Relaxed structures from a DFT study of these cases:
- N in place of one Si atom in the top plane of the Ni/Si-terminated NiSi(010) surface; axes b < a < c
- N in place of one Si atom 1.6 Å below the Ni/Si-terminated NiSi(010) surface; axes b < a < c
- N in place of one Si atom 3.3 Å below the Ni/Si-terminated NiSi(010) surface; axes b < a < c
- N in place of one Si atom 5.0 Å below the Ni/Si-terminated NiSi(010) surface; axes b < a < c

They can include metastable forms, forms that only their symmetry keeps from distorting, and reference structures, such as a clean host or a free molecule. Many lattices were held, and may come from another functional. Learned potentials proposed many of the starting structures, and made any amorphous part.

A slab (1 N, 28 Ni and 27 Si atoms), relaxed in rev-vdW-DF2 with the first 16 atoms held:
56
Lattice="7.6088 0 0 -0.6272 7.5829 0 0 0 23.6" pbc="T T F"
Ni 6.301 1.15 5.5
Ni 0.941 2.583 5.5
Si 3.208 2.787 5.5
Si 6.317 3.427 5.5
Ni 2.183 4.942 5.5
Ni 4.431 6.374 5.5
Si 6.699 6.578 5.5
Si 2.199 7.218 5.5
Si 4.782 0.365 7.181
Si 0.283 1.005 7.181
Ni 2.55 1.209 7.181
Ni 4.799 2.641 7.181
Si 0.664 4.156 7.181
Si 3.774 4.796 7.181
Ni 6.041 5 7.181
Ni 0.681 6.433 7.181
Si 3.191 2.79 8.834
Si 6.319 3.421 8.842
Si 6.687 6.578 8.842
Si 2.208 7.201 8.831
Ni 6.291 1.142 8.868
Ni 0.928 2.572 8.861
Ni 2.174 4.927 8.872
Ni 4.422 6.361 8.877
Si 4.76 0.366 10.531
Si 0.285 0.992 10.526
Ni 2.545 1.201 10.506
Ni 4.786 2.646 10.516
Si 0.651 4.135 10.54
Si 3.777 4.798 10.545
Ni 6.052 5 10.535
Ni 0.69 6.432 10.512
Ni 6.302 1.124 12.188
Ni 0.892 2.546 12.25
Si 3.131 2.768 12.161
Si 6.36 3.398 12.172
Ni 2.149 4.912 12.171
Ni 4.432 6.405 12.199
Si 6.726 6.609 12.192
Si 2.211 7.202 12.195
Ni 4.769 2.67 13.672
Ni 6.052 5.025 13.692
Si 3.776 4.754 13.762
Ni 0.747 6.424 13.822
Si 0.259 0.864 13.908
Ni 2.545 1.184 13.861
Si 4.874 0.451 13.976
Si 0.558 4.16 13.989
Ni 4.439 6.235 15.336
Ni 2.238 4.793 15.361
Si 2.343 7.072 15.372
N 7.269 1.287 15.469
Ni 1.023 2.542 15.496
Si 3.325 2.707 15.593
Si 5.456 4.18 15.741
Ni 5.639 1.955 15.853

A slab (1 N, 28 Ni and 27 Si atoms), relaxed in rev-vdW-DF2 with the first 16 atoms held:
56
Lattice="7.6088 0 0 -0.6272 7.5829 0 0 0 23.6" pbc="T T F"
Ni 6.301 1.15 5.5
Ni 0.941 2.583 5.5
Si 3.208 2.787 5.5
Si 6.317 3.427 5.5
Ni 2.183 4.942 5.5
Ni 4.431 6.374 5.5
Si 6.699 6.578 5.5
Si 2.199 7.218 5.5
Si 4.782 0.365 7.181
Si 0.283 1.005 7.181
Ni 2.55 1.209 7.181
Ni 4.799 2.641 7.181
Si 0.664 4.156 7.181
Si 3.774 4.796 7.181
Ni 6.041 5 7.181
Ni 0.681 6.433 7.181
Si 3.19 2.786 8.833
Si 6.321 3.42 8.842
Si 6.692 6.587 8.838
Si 2.2 7.201 8.833
Ni 6.296 1.147 8.877
Ni 0.929 2.571 8.864
Ni 2.167 4.927 8.866
Ni 4.426 6.363 8.87
Si 4.754 0.379 10.498
Si 0.304 0.997 10.533
Ni 2.551 1.202 10.52
Ni 4.783 2.655 10.523
Si 0.644 4.132 10.55
Si 3.777 4.769 10.508
Ni 6.06 5.002 10.52
Ni 0.681 6.43 10.515
Ni 6.312 1.148 12.13
Ni 2.162 4.947 12.148
Ni 4.453 6.365 12.097
Si 3.107 2.792 12.165
Si 6.315 3.424 12.201
Si 6.741 6.606 12.236
Si 2.188 7.209 12.211
Ni 0.874 2.576 12.271
Si 4.905 0.364 13.742
Ni 4.735 2.664 13.694
Si 3.776 4.798 13.811
Ni 6.018 5 13.828
Ni 2.583 1.155 13.894
Si 0.599 4.308 13.872
Ni 0.72 6.526 13.913
Si 0.005 0.765 14.211
N 6.165 0.19 15.123
Ni 0.906 2.574 15.154
Si 6.326 3.131 15.349
Ni 2.209 4.928 15.364
Ni 4.415 6.31 15.396
Si 3.138 2.872 15.518
Si 2.31 7.187 15.566
Ni 4.727 1.349 15.815

A slab (1 N, 28 Ni and 27 Si atoms), relaxed in rev-vdW-DF2 with the first 16 atoms held:
56
Lattice="7.6088 0 0 -0.6272 7.5829 0 0 0 23.6" pbc="T T F"
Ni 6.301 1.15 5.5
Ni 0.941 2.583 5.5
Si 3.208 2.787 5.5
Si 6.317 3.427 5.5
Ni 2.183 4.942 5.5
Ni 4.431 6.374 5.5
Si 6.699 6.578 5.5
Si 2.199 7.218 5.5
Si 4.782 0.365 7.181
Si 0.283 1.005 7.181
Ni 2.55 1.209 7.181
Ni 4.799 2.641 7.181
Si 0.664 4.156 7.181
Si 3.774 4.796 7.181
Ni 6.041 5 7.181
Ni 0.681 6.433 7.181
Si 3.188 2.801 8.823
Si 6.321 3.426 8.848
Si 6.689 6.57 8.849
Si 2.215 7.194 8.818
Ni 6.288 1.139 8.873
Ni 0.922 2.58 8.866
Ni 2.173 4.927 8.867
Ni 4.426 6.359 8.88
Si 0.284 0.993 10.521
Ni 2.538 1.205 10.457
Ni 4.776 2.635 10.492
Si 0.666 4.176 10.541
Si 3.78 4.794 10.541
Ni 0.705 6.459 10.525
Si 4.756 0.352 10.551
Ni 6.065 4.992 10.552
Ni 6.288 1.118 12.141
Si 3.143 2.74 12.14
Ni 0.905 2.587 12.184
Si 6.3 3.355 12.169
Ni 2.176 4.95 12.208
Ni 4.409 6.347 12.165
Si 6.729 6.669 12.195
Si 2.271 7.256 12.214
Ni 6.065 5.06 13.609
Ni 4.722 2.541 13.714
Ni 2.439 1.216 13.807
Si 3.857 4.67 13.752
Si 0.152 1.051 13.923
Si 0.605 4.27 13.855
Ni 0.767 6.535 13.944
Ni 5.824 0.95 15.226
Si 2.888 7.146 15.233
Ni 0.799 2.674 15.333
Si 6.224 3.476 15.341
Ni 2.27 4.909 15.338
Si 6.625 6.69 15.363
Si 3.068 2.728 15.481
Ni 4.665 5.749 15.557
N 3.935 1.201 15.725

A slab (1 N, 28 Ni and 27 Si atoms), relaxed in rev-vdW-DF2 with the first 16 atoms held:
56
Lattice="7.6088 0 0 -0.6272 7.5829 0 0 0 23.6" pbc="T T F"
Ni 6.301 1.15 5.5
Ni 0.941 2.583 5.5
Si 3.208 2.787 5.5
Si 6.317 3.427 5.5
Ni 2.183 4.942 5.5
Ni 4.431 6.374 5.5
Si 6.699 6.578 5.5
Si 2.199 7.218 5.5
Si 4.782 0.365 7.181
Si 0.283 1.005 7.181
Ni 2.55 1.209 7.181
Ni 4.799 2.641 7.181
Si 0.664 4.156 7.181
Si 3.774 4.796 7.181
Ni 6.041 5 7.181
Ni 0.681 6.433 7.181
Si 3.194 2.795 8.828
Si 6.324 3.411 8.831
Si 6.696 6.574 8.845
Si 2.2 7.198 8.83
Ni 6.291 1.134 8.875
Ni 0.928 2.58 8.879
Ni 2.171 4.93 8.87
Ni 4.425 6.362 8.87
Si 4.749 0.347 10.532
Si 0.288 0.985 10.514
Ni 2.542 1.213 10.482
Ni 4.787 2.636 10.505
Si 0.65 4.189 10.533
Si 3.782 4.769 10.516
Ni 6.054 4.991 10.502
Ni 0.694 6.456 10.552
Ni 6.266 1.138 12.089
Ni 0.912 2.606 12.132
Ni 4.413 6.308 12.137
Si 3.188 2.75 12.181
Si 6.286 3.389 12.195
Ni 2.217 4.938 12.198
Si 6.654 6.622 12.186
Si 2.307 7.26 12.202
Si 0.111 1.035 13.838
Ni 2.385 1.245 13.761
Ni 4.727 2.507 13.843
Si 0.652 4.188 13.836
Ni 6.082 5.009 13.793
Ni 0.718 6.487 13.771
Si 3.873 4.79 13.863
Si 2.542 7.311 15.161
Si 3.013 2.883 15.313
Ni 2.199 5.043 15.294
Ni 0.788 2.562 15.366
Si 6.275 3.331 15.38
Si 6.839 6.608 15.426
Ni 6.111 1.001 15.503
Ni 4.669 6.191 15.538
N 4.536 0.218 16.038

A slab (1 N, 28 Ni and 27 Si atoms), relaxed in rev-vdW-DF2 with the first 16 atoms held:
56
Lattice="7.6088 0 0 -0.6272 7.5829 0 0 0 23.6" pbc="T T F"
Ni 6.301 1.15 5.5
Ni 0.941 2.583 5.5
Si 3.208 2.787 5.5
Si 6.317 3.427 5.5
Ni 2.183 4.942 5.5
Ni 4.431 6.374 5.5
Si 6.699 6.578 5.5
Si 2.199 7.218 5.5
Si 4.782 0.365 7.181
Si 0.283 1.005 7.181
Ni 2.55 1.209 7.181
Ni 4.799 2.641 7.181
Si 0.664 4.156 7.181
Si 3.774 4.796 7.181
Ni 6.041 5 7.181
Ni 0.681 6.433 7.181
Si 3.194 2.787 8.834
Si 6.324 3.409 8.832
Si 6.699 6.582 8.849
Si 2.2 7.204 8.839
Ni 6.291 1.136 8.876
Ni 0.93 2.574 8.86
Ni 2.17 4.93 8.874
Ni 4.426 6.366 8.872
Si 4.751 0.359 10.542
Si 0.286 0.999 10.528
Ni 2.542 1.216 10.499
Ni 4.785 2.638 10.516
Si 0.641 4.156 10.53
Si 3.796 4.763 10.5
Ni 6.063 4.989 10.504
Ni 0.688 6.455 10.552
Ni 6.275 1.138 12.122
Ni 2.183 4.941 12.112
Ni 4.409 6.322 12.114
Ni 0.917 2.578 12.194
Si 3.19 2.704 12.242
Si 6.306 3.39 12.197
Si 6.664 6.627 12.215
Si 2.275 7.26 12.237
Si 3.804 4.768 13.711
Ni 4.785 2.61 13.84
Si 0.605 4.253 13.778
Ni 6.046 5.056 13.765
Ni 0.704 6.506 13.819
Si 0.183 0.932 13.87
Ni 2.48 1.187 13.907
Si 2.715 7.11 15.128
Ni 0.89 2.583 15.241
Ni 2.182 4.931 15.237
Ni 6.207 1.26 15.398
Si 3.094 2.8 15.459
Si 5.615 6.495 15.532
Si 6.542 3.459 15.567
N 4.264 7.557 15.711
Ni 4.636 4.409 15.813

A slab (1 N, 28 Ni and 27 Si atoms), relaxed in rev-vdW-DF2 with the first 16 atoms held:
56
Lattice="7.6088 0 0 -0.6272 7.5829 0 0 0 23.6" pbc="T T F"
Ni 6.301 1.15 5.5
Ni 0.941 2.583 5.5
Si 3.208 2.787 5.5
Si 6.317 3.427 5.5
Ni 2.183 4.942 5.5
Ni 4.431 6.374 5.5
Si 6.699 6.578 5.5
Si 2.199 7.218 5.5
Si 4.782 0.365 7.181
Si 0.283 1.005 7.181
Ni 2.55 1.209 7.181
Ni 4.799 2.641 7.181
Si 0.664 4.156 7.181
Si 3.774 4.796 7.181
Ni 6.041 5 7.181
Ni 0.681 6.433 7.181
Si 3.226 2.8 8.839
Si 6.295 3.407 8.829
Si 6.659 6.58 8.831
Si 2.198 7.194 8.82
Ni 6.299 1.128 8.85
Ni 0.937 2.592 8.864
Ni 2.19 4.926 8.905
Ni 4.397 6.351 8.895
Ni 2.556 1.221 10.413
Si 4.722 0.369 10.517
Si 0.305 1.038 10.521
Ni 4.877 2.611 10.498
Si 0.592 4.216 10.454
Ni 5.989 4.977 10.539
Ni 0.632 6.481 10.481
Si 3.709 4.591 10.646
Ni 6.278 1.125 12.118
Ni 1.212 2.726 12.115
Si 6.442 3.346 12.128
N 3.085 3.527 12.08
Ni 1.979 5.147 12.133
Ni 4.362 6.345 12.13
Si 6.641 6.613 12.152
Si 2.145 7.379 12.183
Si 3.715 4.511 13.575
Ni 5.987 4.932 13.694
Si 4.752 0.366 13.769
Si 0.311 1.077 13.785
Ni 4.899 2.584 13.766
Si 0.578 4.199 13.84
Ni 0.608 6.47 13.825
Ni 2.568 1.222 13.954
Ni 4.355 6.219 15.144
Ni 2.204 4.878 15.219
Ni 6.281 1.075 15.328
Ni 0.909 2.609 15.35
Si 6.561 6.585 15.353
Si 2.269 7.112 15.39
Si 3.267 2.88 15.473
Si 6.302 3.386 15.454

A slab (1 N, 28 Ni and 27 Si atoms), relaxed in rev-vdW-DF2 with the first 16 atoms held:
56
Lattice="7.6088 0 0 -0.6272 7.5829 0 0 0 23.6" pbc="T T F"
Ni 6.301 1.15 5.5
Ni 0.941 2.583 5.5
Si 3.208 2.787 5.5
Si 6.317 3.427 5.5
Ni 2.183 4.942 5.5
Ni 4.431 6.374 5.5
Si 6.699 6.578 5.5
Si 2.199 7.218 5.5
Si 4.782 0.365 7.181
Si 0.283 1.005 7.181
Ni 2.55 1.209 7.181
Ni 4.799 2.641 7.181
Si 0.664 4.156 7.181
Si 3.774 4.796 7.181
Ni 6.041 5 7.181
Ni 0.681 6.433 7.181
Si 6.683 6.577 8.831
Ni 6.292 1.135 8.876
Ni 0.935 2.57 8.853
Si 3.215 2.777 8.859
Si 6.278 3.393 8.858
Ni 2.172 4.942 8.857
Ni 4.416 6.362 8.88
Si 2.198 7.237 8.856
Si 4.758 0.363 10.516
Si 0.321 0.985 10.496
Si 0.648 4.156 10.492
Si 3.768 4.739 10.498
Ni 6.048 4.983 10.504
Ni 0.687 6.434 10.487
Ni 2.593 1.253 10.613
Ni 4.757 2.648 10.629
Ni 6.305 1.135 12.108
Ni 2.187 4.907 12.14
Ni 4.427 6.303 12.105
N 2.991 2.496 12.192
Ni 1.078 2.619 12.165
Si 6.402 3.404 12.162
Si 6.699 6.602 12.155
Si 2.212 7.129 12.171
Ni 4.612 2.625 13.473
Ni 2.566 1.225 13.732
Si 4.788 0.345 13.754
Si 0.281 1.009 13.817
Si 0.632 4.19 13.846
Si 3.777 4.788 13.814
Ni 6.031 4.999 13.777
Ni 0.667 6.461 13.846
Ni 6.227 1.118 15.312
Ni 0.864 2.577 15.346
Si 6.184 3.352 15.346
Ni 2.165 4.927 15.342
Ni 4.412 6.352 15.342
Si 3.201 2.862 15.398
Si 2.3 7.217 15.407
Si 6.641 6.65 15.458

A slab (1 N, 28 Ni and 27 Si atoms), relaxed in rev-vdW-DF2 with the first 16 atoms held:
56
Lattice="7.6088 0 0 -0.6272 7.5829 0 0 0 23.6" pbc="T T F"
Ni 6.301 1.15 5.5
Ni 0.941 2.583 5.5
Si 3.208 2.787 5.5
Si 6.317 3.427 5.5
Ni 2.183 4.942 5.5
Ni 4.431 6.374 5.5
Si 6.699 6.578 5.5
Si 2.199 7.218 5.5
Si 4.782 0.365 7.181
Si 0.283 1.005 7.181
Ni 2.55 1.209 7.181
Ni 4.799 2.641 7.181
Si 0.664 4.156 7.181
Si 3.774 4.796 7.181
Ni 6.041 5 7.181
Ni 0.681 6.433 7.181
Si 3.189 2.822 8.818
Ni 2.152 4.926 8.785
Ni 4.378 6.397 8.841
Si 6.623 6.624 8.758
Si 2.155 7.182 8.844
Ni 6.302 1.194 8.884
Ni 0.959 2.515 8.869
Si 6.493 3.498 8.937
N -0.061 4.18 10.41
Si 4.718 0.416 10.47
Si 0.355 0.861 10.453
Ni 2.562 1.226 10.458
Ni 4.813 2.699 10.46
Si 3.645 4.795 10.479
Ni 5.845 5.149 10.466
Ni 0.538 6.143 10.452
Si 6.56 3.484 11.911
Ni 6.319 1.193 12.035
Ni 0.99 2.466 12.067
Si 3.201 2.81 12.109
Ni 4.388 6.408 12.099
Si 2.143 7.183 12.092
Ni 2.159 4.925 12.174
Si 6.64 6.633 12.157
Ni 4.826 2.667 13.715
Si 0.656 4.093 13.74
Si 3.811 4.784 13.749
Ni 6.069 4.952 13.667
Si 4.796 0.401 13.755
Si 0.301 1.035 13.775
Ni 2.571 1.178 13.791
Ni 0.649 6.413 13.761
Ni 6.286 1.131 15.302
Ni 0.929 2.556 15.341
Ni 2.169 4.888 15.261
Ni 4.417 6.337 15.276
Si 3.197 2.84 15.358
Si 6.394 3.418 15.409
Si 6.646 6.62 15.36
Si 2.282 7.142 15.361

A slab (1 N, 28 Ni and 27 Si atoms), relaxed in rev-vdW-DF2 with the first 16 atoms held:
56
Lattice="7.6088 0 0 -0.6272 7.5829 0 0 0 23.6" pbc="T T F"
Ni 6.301 1.15 5.5
Ni 0.941 2.583 5.5
Si 3.208 2.787 5.5
Si 6.317 3.427 5.5
Ni 2.183 4.942 5.5
Ni 4.431 6.374 5.5
Si 6.699 6.578 5.5
Si 2.199 7.218 5.5
Si 4.782 0.365 7.181
Si 0.283 1.005 7.181
Ni 2.55 1.209 7.181
Ni 4.799 2.641 7.181
Si 0.664 4.156 7.181
Si 3.774 4.796 7.181
Ni 6.041 5 7.181
Ni 0.681 6.433 7.181
Si 3.203 2.782 8.825
Si 6.351 3.41 8.803
Ni 4.424 6.347 8.845
Si 6.681 6.575 8.811
Si 2.209 7.17 8.811
Ni 6.31 1.137 8.852
Ni 2.139 4.884 8.925
Ni 0.926 2.643 8.998
Si 4.746 0.361 10.472
Si 0.323 0.888 10.466
Ni 2.568 1.19 10.463
Ni 4.858 2.642 10.463
N 0.869 4.324 10.465
Si 3.849 4.746 10.468
Ni 6.075 4.965 10.474
Ni 0.649 6.252 10.472
Ni 0.924 2.669 11.888
Ni 2.143 4.888 12.003
Ni 6.312 1.141 12.083
Si 3.206 2.773 12.105
Si 6.335 3.411 12.14
Ni 4.426 6.35 12.101
Si 6.689 6.575 12.144
Si 2.203 7.175 12.129
Si 0.325 1.075 13.718
Si 0.678 4.138 13.746
Si 4.783 0.372 13.77
Ni 2.571 1.198 13.768
Ni 4.782 2.65 13.779
Si 3.746 4.789 13.754
Ni 6.039 4.986 13.769
Ni 0.678 6.437 13.79
Ni 6.302 1.137 15.272
Ni 0.916 2.562 15.331
Ni 2.154 4.909 15.32
Ni 4.404 6.345 15.296
Si 3.163 2.85 15.422
Si 6.395 3.412 15.42
Si 6.653 6.664 15.374
Si 2.271 7.186 15.428
